Relaxed crystal structures

RbBeBr3 (C2/m), relaxed in r2SCAN+rVV10:
{"group": "C2/m", "cell": {"a": 11.406, "b": 9.34, "c": 5.536, "beta": 92.31}, "sites": [["Rb", "4i", 0.1739, 0, 0.7381], ["Be", "4g", 0, 0.344, 0], ["Br", "4i", 0.3968, 0, 0.212], ["Br", "8j", 0.1133, 0.2171, 0.2323]]}

RbPbBr3 (Cmcm), relaxed in r2SCAN+rVV10:
{"group": "Cmcm", "cell": {"a": 4.418, "b": 14.231, "c": 11.259}, "sites": [["Rb", "4c", 0, 0.25, 0.25], ["Pb", "4a", 0, 0, 0], ["Br", "4c", 0, 0.9318, 0.25], ["Br", "8f", 0, 0.3583, 0.5514]]}

RbPbBr3 (Pnma), relaxed in r2SCAN+rVV10:
{"group": "Pnma", "cell": {"a": 9.334, "b": 4.562, "c": 16.264}, "sites": [["Rb", "4c", 0.4068, 0.25, 0.8257], ["Pb", "4c", 0.1687, 0.25, 0.061], ["Br", "4c", 0.3147, 0.25, 0.2154], ["Br", "4c", 0.157, 0.25, 0.4903], ["Br", "4c", 0.0276, 0.25, 0.8821]]}

Rb2Hg3Br8 (C2/m), relaxed in r2SCAN+rVV10:
{"group": "C2/m", "cell": {"a": 15.459, "b": 10.814, "c": 5.91, "beta": 107.62}, "sites": [["Rb", "4i", 0.2684, 0, 1.0068], ["Hg", "2a", 0, 0, 0], ["Hg", "4h", 0, 0.3106, 0.5], ["Br", "4i", 0.1213, 0, 0.3845], ["Br", "4i", 0.3949, 0, 0.6124], ["Br", "8j", 0.1077, 0.2339, 0.8902]]}

Rb2Hg3Br8 (Cm), relaxed in r2SCAN+rVV10:
{"group": "Cm", "cell": {"a": 6.59, "b": 20.249, "c": 7.137, "beta": 106.68}, "sites": [["Rb", "4b", 0.018, 0.1394, 0.56], ["Hg", "2a", 0.1023, 0, 0.0479], ["Hg", "4b", 0.3908, 0.1884, 0.1644], ["Br", "2a", -0.1765, 0, -0.2694], ["Br", "2a", 0.2526, 0, 0.4081], ["Br", "4b", 0.5161, 0.1907, 0.54], ["Br", "4b", 0.4269, 0.089, -0.0433], ["Br", "4b", -0.0589, 0.1866, 0.0552]]}

Rb2SbBr5 (I4mm), relaxed in r2SCAN+rVV10:
{"group": "I4mm", "cell": {"a": 7.918, "c": 9.266}, "sites": [["Rb", "4b", 0, 0.5, 0], ["Sb", "2a", 0, 0, 0.2363], ["Br", "2a", 0, 0, 0.5075], ["Br", "8c", 0.2484, 0.2484, 0.2516]]}

Rb2SbBr5 (Pnma), relaxed in r2SCAN+rVV10:
{"group": "Pnma", "cell": {"a": 9.761, "b": 7.612, "c": 15.435}, "sites": [["Rb", "4c", 0.7036, 0.25, 0.0848], ["Rb", "4c", 0.956, 0.25, 0.8078], ["Sb", "4c", 0.2049, 0.25, 0.0619], ["Br", "4a", 0, 0, 0], ["Br", "8d", 0.3711, -0.0096, 0.1107], ["Br", "4c", 0.2892, 0.25, 0.8808], ["Br", "4c", 0.0598, 0.25, 0.2128]]}
